Relaxed structures from a DFT study of interstitial H in amorphous In-Ga oxide (In:Ga = 1:5)

They can include metastable forms and reference structures, such as a clean host or a free molecule. Learned potentials proposed many of the starting structures, and made any amorphous part.

A periodic cell (Ga60HIn12O108, charge -1), relaxed in r2SCAN:
181
Lattice="12.9771 0 0 0 12.9771 0 0 0 12.9771" pbc="T T T"
Ga 7.937 2.008 0.059
O 6.48 3.217 0.055
O 4.193 4.429 0.077
Ga 11.464 7.232 0.149
Ga 2.704 8.258 0.075
O 12.373 10.003 0.139
O 11.268 5.303 0.157
Ga 8.352 9.337 0.159
O 11.992 2.39 0.287
Ga 12.859 4.086 0.426
Ga 4.978 6.075 0.438
In 10.843 11.381 0.48
O 1.581 3.153 0.652
O 2.183 12.705 0.68
O 8.408 5.672 0.782
O 3.264 6.687 0.833
O 9.464 2.751 0.946
Ga 2.514 4.89 0.911
O 5.03 12.2 0.894
O 10.04 8.055 0.968
O 4.016 1.71 1.141
Ga 9.84 4.553 1.135
In 7.362 12.082 1.191
O 7.521 8.153 1.395
Ga 5.592 2.562 1.532
O 12.686 7.673 1.539
O 1.979 9.334 1.467
O 9.014 10.585 1.544
O 7.003 1.242 1.732
Ga 10.953 1.701 1.678
O 4.794 9.509 1.707
Ga 0.072 9.553 1.882
Ga 2.508 2.364 1.988
O 10.802 12.863 2.008
Ga 8.973 6.992 2.067
O 12.865 4.691 2.233
O 5.581 6.39 2.182
Ga 5.971 8.241 2.313
O 0.317 11.458 2.418
Ga 1.819 12.423 2.432
O 3.094 4.048 2.586
Ga 3.26 9.695 2.707
Ga 4.885 12.301 2.743
O 9.868 5.376 2.828
Ga 0.053 6.444 2.816
O 6.14 3.581 2.941
O 11.329 10.119 2.977
O 6.548 11.536 3.034
Ga 9.54 9.72 3.148
O 1.804 1.153 3.243
O 3.256 11.492 3.191
O 11.64 2.201 3.302
O 1.87 6.326 3.252
Ga 11.745 11.936 3.448
Ga 5.797 5.229 3.644
O 4.976 0.847 3.725
O 9.099 7.984 3.666
In 7.066 1.867 3.87
O 8.975 2.579 3.854
O 0.744 8.774 3.961
O 6.281 8.53 4.078
In 12.409 3.963 4.156
Ga 2.664 4.889 4.23
O 3.57 8.619 4.161
O 7.367 5.864 4.47
O 12.262 6.085 4.479
Ga 2.067 7.625 4.552
O 8.836 10.586 4.638
Ga 10.379 1.747 4.732
In 9.133 4.646 4.685
O 1.409 3.599 4.817
O 4.4 5.252 4.835
Ga 7.224 11.476 4.752
O 10.776 12.91 4.761
Ga 7.69 7.655 4.894
Ga 1.524 1.748 5.032
O 12.807 11.485 5.051
O 7.532 0.279 5.169
Ga 12.887 9.688 5.295
Ga 4.972 9.066 5.386
Ga 4.718 1.092 5.516
O 10.878 3.503 5.511
O 5.826 2.542 5.552
O 5.818 10.72 5.633
O 2.257 6.322 5.843
O 0.009 1.313 5.953
Ga 11.62 6.839 6.046
O 11.434 8.699 5.968
O 2.953 1.298 6.063
O 8.338 3.694 6.341
Ga 11.79 12.473 6.297
O 10.055 5.976 6.496
O 5.458 7.697 6.548
O 8.055 8.421 6.482
O 3.644 9.933 6.544
O 9.878 1.361 6.701
In 9.301 10.01 6.665
Ga 8.213 0.576 6.881
In 4.326 6.036 6.9
O 0.857 9.647 6.932
O 4.948 0.016 6.968
Ga 6.719 3.2 6.99
Ga 10.019 3.159 7.231
O 10.95 11.03 7.21
Ga 4.772 11.216 7.249
O 8.136 11.791 7.307
O 12.756 6.515 7.456
Ga 1.518 6.057 7.698
Ga 2.467 9.282 7.741
Ga 0.039 1.658 7.796
O 5.666 4.499 7.774
Ga 3.279 0.756 7.93
O 2.952 4.773 7.939
O 7.283 1.724 8.032
O 12.358 12.921 8.035
O 11.818 3.02 8.141
In 12.099 9.526 8.105
O 2.636 7.476 8.155
In 6.745 8.289 8.222
Ga 9.726 6.036 8.341
O 1.731 1.779 8.525
O 5.836 10.325 8.464
O 3.214 12.016 8.617
O 4.475 1.918 8.712
O 9.251 4.027 8.703
O 8.066 6.673 8.714
O 10.739 7.978 8.788
O 8.527 9.71 8.927
Ga 7.397 11.162 8.88
Ga 4.059 3.681 8.989
O 5.294 6.908 9.312
In 6.685 5.377 9.529
O 2.938 9.512 9.534
O 11.108 5.56 9.611
O 0.362 8.623 9.55
O 0.939 6.094 9.706
Ga 12.233 7.035 9.656
Ga 11.845 3.891 9.773
Ga 11.85 12.427 9.75
In 6.278 1.396 9.883
O 11.69 10.587 10.046
Ga 2.115 7.832 10.051
O 5.581 3.751 10.229
H 3.954 6.34 10.244
O 7.356 12.459 10.156
Ga 2.9 11.199 10.264
O 12.848 0.994 10.385
Ga 1.582 2.102 10.386
In 9.881 9.075 10.427
O 10.344 0.245 10.527
Ga 9.01 3.467 10.46
O 2.975 3.53 10.602
O 0.432 3.593 10.688
O 3.195 6.435 10.87
Ga 5.601 8.227 10.864
O 10.711 3.018 10.957
Ga 1.786 4.995 10.959
O 8.198 5.032 10.999
O 7.984 2.087 11.075
O 1.18 11.189 11.077
Ga 8.853 12.419 11.232
Ga 0.048 9.591 11.326
O 2.297 0.789 11.438
O 11.634 7.924 11.404
O 5.034 1.38 11.608
Ga 11.525 1.453 11.644
O 4.06 11.601 11.637
O 8.501 8.098 11.695
O 1.446 8.354 11.77
Ga 4.914 3.223 11.862
O 9.477 10.7 11.864
O 6.071 6.628 12.068
Ga 7.929 6.411 12.175
O 4.274 8.866 12.188
Ga 0.976 12.657 12.211
O 12.136 12.805 12.542
Ga 3.835 0.297 12.624
O 1.117 5.391 12.668
O 6.864 10.503 12.825
O 8.619 0.206 12.894
Ga 5.006 10.474 12.869

A periodic cell (Ga60HIn12O108, charge -1), relaxed in HSE06:
181
Lattice="12.9771 0 0 0 12.9771 0 0 0 12.9771" pbc="T T T"
Ga 7.944 2.007 0.063
O 6.484 3.2 0.069
O 4.204 4.43 0.058
Ga 2.708 8.258 0.074
O 12.371 10.014 0.137
O 11.269 5.308 0.184
Ga 11.457 7.234 0.172
Ga 8.35 9.334 0.176
O 11.984 2.405 0.279
Ga 12.861 4.09 0.444
Ga 4.976 6.079 0.434
In 10.849 11.387 0.478
O 1.577 3.149 0.665
O 2.174 12.723 0.669
O 8.421 5.682 0.767
O 3.258 6.676 0.816
Ga 2.524 4.873 0.886
O 5.032 12.202 0.887
O 9.466 2.751 0.95
O 10.04 8.055 0.992
O 4.022 1.711 1.14
Ga 9.833 4.555 1.142
In 7.359 12.076 1.187
O 7.521 8.155 1.411
Ga 5.601 2.544 1.543
O 1.981 9.32 1.478
O 9.015 10.589 1.543
O 12.682 7.679 1.556
O 7.007 1.233 1.745
Ga 10.965 1.699 1.67
O 4.795 9.503 1.713
Ga 0.073 9.558 1.872
Ga 2.517 2.364 1.986
O 10.82 12.862 2.002
Ga 8.968 6.991 2.073
O 12.871 4.7 2.241
O 5.576 6.389 2.179
Ga 5.969 8.237 2.321
O 0.328 11.449 2.433
Ga 1.82 12.427 2.417
O 3.098 4.05 2.57
Ga 3.264 9.698 2.707
Ga 4.887 12.306 2.731
O 9.833 5.371 2.833
Ga 0.065 6.45 2.828
O 6.136 3.57 2.948
O 11.325 10.125 2.962
O 6.546 11.541 3.022
Ga 9.541 9.721 3.146
O 1.814 1.152 3.237
O 3.259 11.498 3.165
O 11.623 2.219 3.294
O 1.877 6.326 3.267
Ga 11.748 11.926 3.448
Ga 5.805 5.226 3.638
O 4.98 0.839 3.726
O 9.09 7.991 3.668
In 7.067 1.856 3.871
O 8.96 2.579 3.875
O 0.755 8.757 3.997
O 6.275 8.513 4.086
In 12.412 3.962 4.153
Ga 2.675 4.885 4.215
O 3.572 8.636 4.166
O 7.369 5.867 4.47
O 12.255 6.071 4.471
Ga 2.089 7.621 4.56
O 8.828 10.582 4.639
Ga 10.377 1.752 4.73
In 9.125 4.639 4.687
Ga 7.216 11.47 4.737
O 1.412 3.598 4.793
O 4.408 5.236 4.828
O 10.795 12.92 4.757
Ga 7.693 7.658 4.9
Ga 1.537 1.751 5.026
O 12.79 11.462 5.053
O 7.524 0.266 5.167
Ga 12.902 9.674 5.323
Ga 4.972 9.059 5.396
Ga 4.72 1.094 5.512
O 10.877 3.505 5.5
O 5.846 2.525 5.551
O 5.814 10.715 5.623
O 0.032 1.306 5.944
O 2.291 6.331 5.852
Ga 11.634 6.817 6.049
O 11.466 8.673 5.991
O 2.964 1.317 6.059
Ga 11.782 12.446 6.293
O 8.34 3.713 6.351
O 10.062 5.976 6.502
O 8.04 8.436 6.488
O 5.446 7.691 6.558
O 3.646 9.929 6.557
O 9.855 1.372 6.682
In 9.27 10.028 6.678
Ga 8.203 0.576 6.875
In 4.339 6.019 6.893
O 4.931 0.009 6.954
Ga 6.726 3.196 6.986
O 0.85 9.683 6.968
Ga 10.019 3.16 7.222
O 10.947 10.999 7.197
Ga 4.776 11.213 7.242
O 8.139 11.799 7.325
O 12.769 6.473 7.439
Ga 1.529 6.069 7.697
Ga 0.036 1.65 7.776
O 5.667 4.482 7.769
Ga 2.462 9.299 7.755
Ga 3.285 0.754 7.925
O 2.965 4.789 7.945
O 7.275 1.719 8.028
O 12.311 12.934 8.024
O 11.815 3.009 8.126
In 12.084 9.502 8.111
O 2.609 7.498 8.168
In 6.731 8.277 8.232
Ga 9.726 6.033 8.341
O 5.849 10.327 8.445
O 1.722 1.754 8.514
O 3.22 12.021 8.623
O 4.477 1.915 8.715
O 9.268 4.021 8.703
O 8.059 6.661 8.697
O 10.739 7.976 8.821
O 8.537 9.721 8.938
Ga 7.397 11.159 8.891
Ga 4.065 3.68 8.988
O 5.28 6.87 9.29
In 6.678 5.377 9.519
O 2.919 9.523 9.545
O 11.108 5.558 9.605
O 0.341 8.627 9.572
Ga 11.84 3.887 9.749
O 0.924 6.109 9.716
Ga 12.218 7.038 9.713
Ga 11.836 12.43 9.743
In 6.285 1.403 9.884
O 11.689 10.594 10.042
Ga 2.098 7.837 10.054
O 5.587 3.747 10.226
H 3.942 6.358 10.228
O 7.363 12.466 10.153
Ga 2.898 11.208 10.266
O 12.853 0.97 10.391
Ga 1.589 2.105 10.365
In 9.879 9.087 10.438
O 10.345 0.246 10.541
Ga 9.014 3.477 10.458
O 2.967 3.537 10.578
O 0.434 3.585 10.643
O 10.714 3.016 10.942
Ga 1.78 4.994 10.938
O 3.184 6.44 10.851
Ga 5.612 8.242 10.852
O 8.189 5.042 10.983
O 7.982 2.104 11.077
O 1.181 11.202 11.083
Ga 8.853 12.422 11.236
Ga 0.056 9.608 11.326
O 2.296 0.806 11.435
O 11.624 7.92 11.428
O 5.035 1.385 11.599
Ga 11.533 1.459 11.636
O 4.054 11.606 11.64
O 8.524 8.104 11.714
O 1.447 8.369 11.776
Ga 4.944 3.223 11.865
O 9.484 10.714 11.869
O 6.076 6.637 12.079
Ga 7.928 6.418 12.165
O 4.274 8.873 12.199
Ga 0.969 12.679 12.195
Ga 3.832 0.302 12.613
O 12.135 12.822 12.556
O 1.121 5.363 12.654
O 6.864 10.501 12.834
O 8.593 0.206 12.891
Ga 5.006 10.477 12.868

A periodic cell (Ga60HIn12O108, charge -1), relaxed in r2SCAN:
181
Lattice="12.9771 0 0 0 12.9771 0 0 0 12.9771" pbc="T T T"
O 6.501 3.205 0.044
Ga 2.654 8.221 0.113
Ga 8.405 9.289 0.146
O 4.189 4.365 0.215
O 11.261 5.274 0.167
Ga 11.473 7.203 0.152
O 12.402 9.977 0.172
O 11.966 2.378 0.307
Ga 12.85 4.051 0.41
In 10.862 11.342 0.54
O 1.593 3.128 0.65
Ga 4.983 5.964 0.681
O 2.209 12.687 0.689
O 8.38 5.65 0.766
O 9.428 2.703 0.91
O 3.269 6.668 0.874
O 10.01 8.022 0.899
O 5.048 12.182 0.855
Ga 2.467 4.882 0.973
Ga 9.8 4.512 1.101
In 7.372 12.032 1.166
O 4.039 1.64 1.253
O 7.509 8.11 1.372
Ga 5.618 2.547 1.521
O 2.008 9.326 1.496
O 12.672 7.662 1.558
O 8.969 10.562 1.601
O 7.007 1.207 1.721
Ga 10.922 1.682 1.691
O 4.799 9.476 1.671
Ga 0.094 9.548 1.915
Ga 2.512 2.355 2.007
Ga 8.974 6.98 2.047
O 10.748 12.849 2.043
O 12.917 4.658 2.225
O 5.584 6.416 2.336
Ga 6.009 8.277 2.349
O 0.319 11.469 2.426
Ga 1.82 12.432 2.442
O 3.061 4.042 2.624
Ga 3.303 9.729 2.717
Ga 4.885 12.39 2.693
O 9.863 5.362 2.792
Ga 0.067 6.412 2.802
O 6.167 3.584 2.928
O 11.325 10.137 2.958
O 6.508 11.537 3.025
O 1.89 6.339 3.24
Ga 9.539 9.751 3.203
O 3.287 11.527 3.173
O 1.796 1.155 3.265
O 11.629 2.182 3.305
Ga 11.749 11.943 3.467
O 9.117 7.991 3.637
Ga 5.85 5.191 3.728
O 5.02 0.856 3.776
In 7.077 1.859 3.877
O 8.981 2.578 3.858
O 0.807 8.836 3.933
In 12.424 3.927 4.146
O 6.329 8.599 4.103
O 3.617 8.692 4.211
Ga 2.647 4.896 4.257
O 7.404 5.882 4.506
O 12.287 6.051 4.456
Ga 2.113 7.661 4.507
In 9.19 4.668 4.682
O 8.858 10.65 4.677
Ga 7.23 11.511 4.709
Ga 10.368 1.739 4.759
O 4.404 5.209 4.847
O 10.797 12.911 4.794
O 1.409 3.601 4.854
Ga 7.737 7.683 4.897
Ga 1.538 1.745 5.062
O 12.848 11.504 5.053
O 7.53 0.286 5.227
Ga 0.015 9.717 5.322
O 10.901 3.488 5.516
Ga 5.041 9.116 5.458
Ga 4.739 1.103 5.568
O 5.833 2.576 5.553
O 2.281 6.362 5.808
O 6.016 10.692 5.785
O 0.025 1.306 5.982
Ga 11.703 6.823 6.034
O 11.605 8.667 5.98
O 2.965 1.313 6.088
O 8.363 3.755 6.328
Ga 11.827 12.466 6.315
O 8.191 8.448 6.45
O 10.136 5.965 6.474
O 5.539 7.692 6.564
O 9.845 1.388 6.71
O 3.812 10.002 6.661
In 4.329 6.073 6.815
In 9.167 10.213 6.792
O 4.929 0.009 7.004
Ga 8.169 0.632 6.955
Ga 6.727 3.301 6.954
O 0.946 9.706 6.964
Ga 10.024 3.178 7.239
O 10.985 11.001 7.179
Ga 5.024 11.224 7.419
O 12.798 6.457 7.466
O 8.117 11.922 7.592
O 5.72 4.65 7.734
Ga 1.565 6.105 7.696
Ga 0.039 1.662 7.822
Ga 2.558 9.349 7.771
O 2.97 4.828 7.894
Ga 3.278 0.763 7.959
O 7.274 1.865 8.033
O 2.706 7.513 8.133
In 12.115 9.481 8.07
O 12.34 12.932 8.065
O 11.811 3.012 8.175
In 6.929 8.355 8.177
Ga 9.832 6.068 8.319
O 1.714 1.811 8.574
O 4.418 2.072 8.613
O 8.165 6.68 8.643
O 6.023 10.225 8.611
O 9.263 4.05 8.707
O 3.138 12.049 8.669
O 10.785 7.914 8.787
O 8.582 9.674 8.922
Ga 3.963 3.778 9.033
Ga 7.49 11.29 9.28
In 6.778 5.409 9.43
O 5.689 7.225 9.509
O 0.37 8.608 9.549
O 11.148 5.535 9.641
O 2.953 9.518 9.587
O 0.999 6.112 9.727
Ga 12.267 7.011 9.69
O 5.963 12.529 9.659
In 6.147 1.59 9.817
Ga 11.832 3.851 9.824
Ga 11.848 12.405 9.772
O 11.704 10.552 10.039
Ga 2.102 7.834 10.053
O 5.51 3.906 10.222
Ga 2.849 11.221 10.283
Ga 1.544 2.119 10.438
Ga 8.984 3.448 10.44
In 9.887 8.998 10.431
H 5.391 12.171 10.368
O 12.845 0.977 10.453
O 10.374 0.153 10.647
O 2.943 3.586 10.648
O 0.411 3.62 10.776
O 3.236 6.528 10.897
O 7.907 2.082 10.998
O 10.667 2.971 10.972
O 8.155 5.02 10.991
Ga 1.81 5.061 11.022
Ga 4.825 7.453 11.063
O 1.165 11.198 11.121
Ga 8.828 12.156 11.117
Ga 0.031 9.601 11.342
O 11.639 7.89 11.408
O 2.293 0.796 11.463
O 4.948 1.486 11.627
O 8.38 8.062 11.628
O 4.113 11.599 11.6
Ga 11.479 1.394 11.69
O 1.423 8.37 11.793
Ga 4.921 3.31 11.878
O 9.587 10.505 11.997
Ga 7.865 6.395 12.169
O 5.973 6.498 12.228
O 4.242 8.831 12.167
Ga 0.963 12.677 12.243
Ga 3.833 0.322 12.635
O 1.107 5.41 12.722
O 12.154 12.801 12.654
O 8.537 0.11 12.765
Ga 5.03 10.434 12.848
O 6.873 10.443 12.78
Ga 7.918 1.923 12.96

A periodic cell (Ga60HIn12O108, charge -1), relaxed in HSE06:
181
Lattice="12.9771 0 0 0 12.9771 0 0 0 12.9771" pbc="T T T"
O 6.507 3.189 0.06
Ga 2.651 8.22 0.112
O 4.194 4.37 0.189
O 11.261 5.279 0.192
Ga 11.467 7.205 0.169
Ga 8.409 9.29 0.154
O 12.398 9.988 0.176
O 11.954 2.392 0.297
Ga 12.846 4.055 0.428
In 10.869 11.351 0.532
O 1.582 3.122 0.663
O 8.391 5.66 0.745
Ga 4.97 5.97 0.674
O 2.204 12.708 0.694
O 9.428 2.701 0.911
Ga 2.474 4.86 0.945
O 3.256 6.659 0.867
O 10.009 8.024 0.914
O 5.048 12.184 0.857
Ga 9.792 4.513 1.103
O 4.045 1.646 1.249
In 7.372 12.026 1.159
O 7.513 8.115 1.381
Ga 5.63 2.524 1.533
O 2.006 9.311 1.508
O 12.667 7.665 1.573
O 8.976 10.569 1.598
O 7.013 1.195 1.733
Ga 10.931 1.679 1.683
O 4.8 9.471 1.676
Ga 0.092 9.552 1.91
Ga 2.518 2.351 2.004
Ga 8.969 6.979 2.044
O 10.771 12.847 2.035
O 12.917 4.665 2.233
O 5.586 6.41 2.324
Ga 6.009 8.272 2.349
O 0.333 11.462 2.441
Ga 1.827 12.432 2.443
O 3.063 4.042 2.603
Ga 3.304 9.725 2.718
Ga 4.895 12.38 2.693
O 9.825 5.356 2.793
Ga 0.075 6.415 2.811
O 6.164 3.567 2.937
O 11.328 10.139 2.953
O 6.521 11.537 3.013
Ga 9.546 9.75 3.195
O 3.294 11.522 3.159
O 1.81 1.154 3.266
O 11.613 2.201 3.296
O 1.891 6.337 3.259
Ga 11.755 11.934 3.468
O 9.113 7.997 3.631
Ga 5.863 5.187 3.709
O 5.029 0.834 3.787
In 7.078 1.845 3.883
O 8.967 2.573 3.874
O 0.822 8.826 3.968
In 12.429 3.926 4.145
O 6.32 8.566 4.107
Ga 2.656 4.887 4.234
O 3.62 8.697 4.212
O 7.408 5.878 4.504
O 12.28 6.04 4.45
Ga 2.129 7.656 4.519
In 9.185 4.655 4.679
O 8.865 10.641 4.676
Ga 7.243 11.503 4.693
Ga 10.368 1.742 4.754
O 1.415 3.598 4.83
O 4.413 5.185 4.824
O 10.817 12.921 4.788
Ga 7.747 7.679 4.891
Ga 1.552 1.747 5.061
O 12.836 11.489 5.056
O 7.527 0.271 5.226
Ga 0.034 9.71 5.35
O 10.902 3.49 5.503
Ga 5.039 9.091 5.459
Ga 4.745 1.094 5.576
O 5.851 2.553 5.56
O 6.01 10.681 5.744
O 2.324 6.369 5.819
O 0.046 1.303 5.978
Ga 11.72 6.803 6.04
O 11.642 8.644 6.006
O 2.977 1.323 6.089
O 8.372 3.762 6.331
Ga 11.821 12.447 6.311
O 8.172 8.464 6.442
O 10.145 5.965 6.479
O 5.522 7.68 6.581
O 9.832 1.395 6.694
O 3.823 9.996 6.669
In 4.355 6.033 6.779
In 9.164 10.21 6.795
Ga 8.17 0.627 6.949
Ga 6.743 3.293 6.953
O 0.945 9.744 6.997
O 4.909 12.967 7.008
Ga 10.027 3.178 7.23
O 10.985 10.975 7.167
O 12.818 6.411 7.449
Ga 5.068 11.206 7.367
O 8.123 11.916 7.585
O 5.747 4.649 7.721
Ga 1.586 6.126 7.697
Ga 0.03 1.661 7.81
Ga 2.559 9.382 7.791
O 3 4.859 7.91
Ga 3.263 0.761 7.962
O 7.268 1.852 8.03
In 12.114 9.474 8.082
O 12.297 12.946 8.054
O 11.802 3.007 8.163
O 2.673 7.55 8.155
In 6.936 8.347 8.177
Ga 9.832 6.067 8.317
O 1.698 1.819 8.565
O 4.41 2.068 8.617
O 8.159 6.669 8.624
O 6.047 10.226 8.58
O 9.275 4.044 8.704
O 3.065 12.078 8.688
O 10.791 7.919 8.809
O 8.588 9.666 8.921
Ga 3.945 3.769 9.046
Ga 7.499 11.284 9.273
In 6.764 5.42 9.419
O 5.718 7.244 9.537
O 11.146 5.539 9.633
O 0.352 8.618 9.572
O 2.942 9.541 9.604
O 0.986 6.131 9.737
Ga 12.255 7.018 9.733
O 5.969 12.521 9.675
In 6.135 1.576 9.808
Ga 11.815 3.851 9.806
Ga 11.836 12.414 9.767
O 11.708 10.567 10.039
Ga 2.09 7.85 10.055
O 5.494 3.92 10.215
Ga 2.836 11.242 10.294
O 12.837 0.973 10.444
Ga 1.531 2.124 10.426
Ga 8.971 3.453 10.431
In 9.886 9.007 10.437
H 5.389 12.167 10.373
O 2.912 3.594 10.628
O 10.373 0.156 10.658
O 0.394 3.619 10.748
O 3.227 6.55 10.899
O 7.885 2.098 10.996
O 10.654 2.972 10.959
O 8.133 5.027 10.972
Ga 1.788 5.061 11.007
Ga 4.816 7.46 11.068
O 1.165 11.207 11.148
Ga 8.832 12.154 11.119
Ga 0.036 9.617 11.347
O 11.627 7.888 11.427
O 2.277 0.817 11.473
O 4.941 1.497 11.619
O 8.398 8.067 11.64
O 4.109 11.612 11.605
Ga 11.481 1.406 11.678
O 1.418 8.382 11.8
Ga 4.962 3.312 11.882
O 9.593 10.511 12.003
Ga 7.858 6.401 12.157
O 5.969 6.516 12.237
O 4.24 8.838 12.179
Ga 0.959 12.692 12.251
Ga 3.828 0.332 12.631
O 1.107 5.387 12.714
O 12.153 12.82 12.657
O 8.514 0.11 12.758
O 6.871 10.441 12.791
Ga 5.029 10.441 12.85
Ga 7.925 1.92 12.957
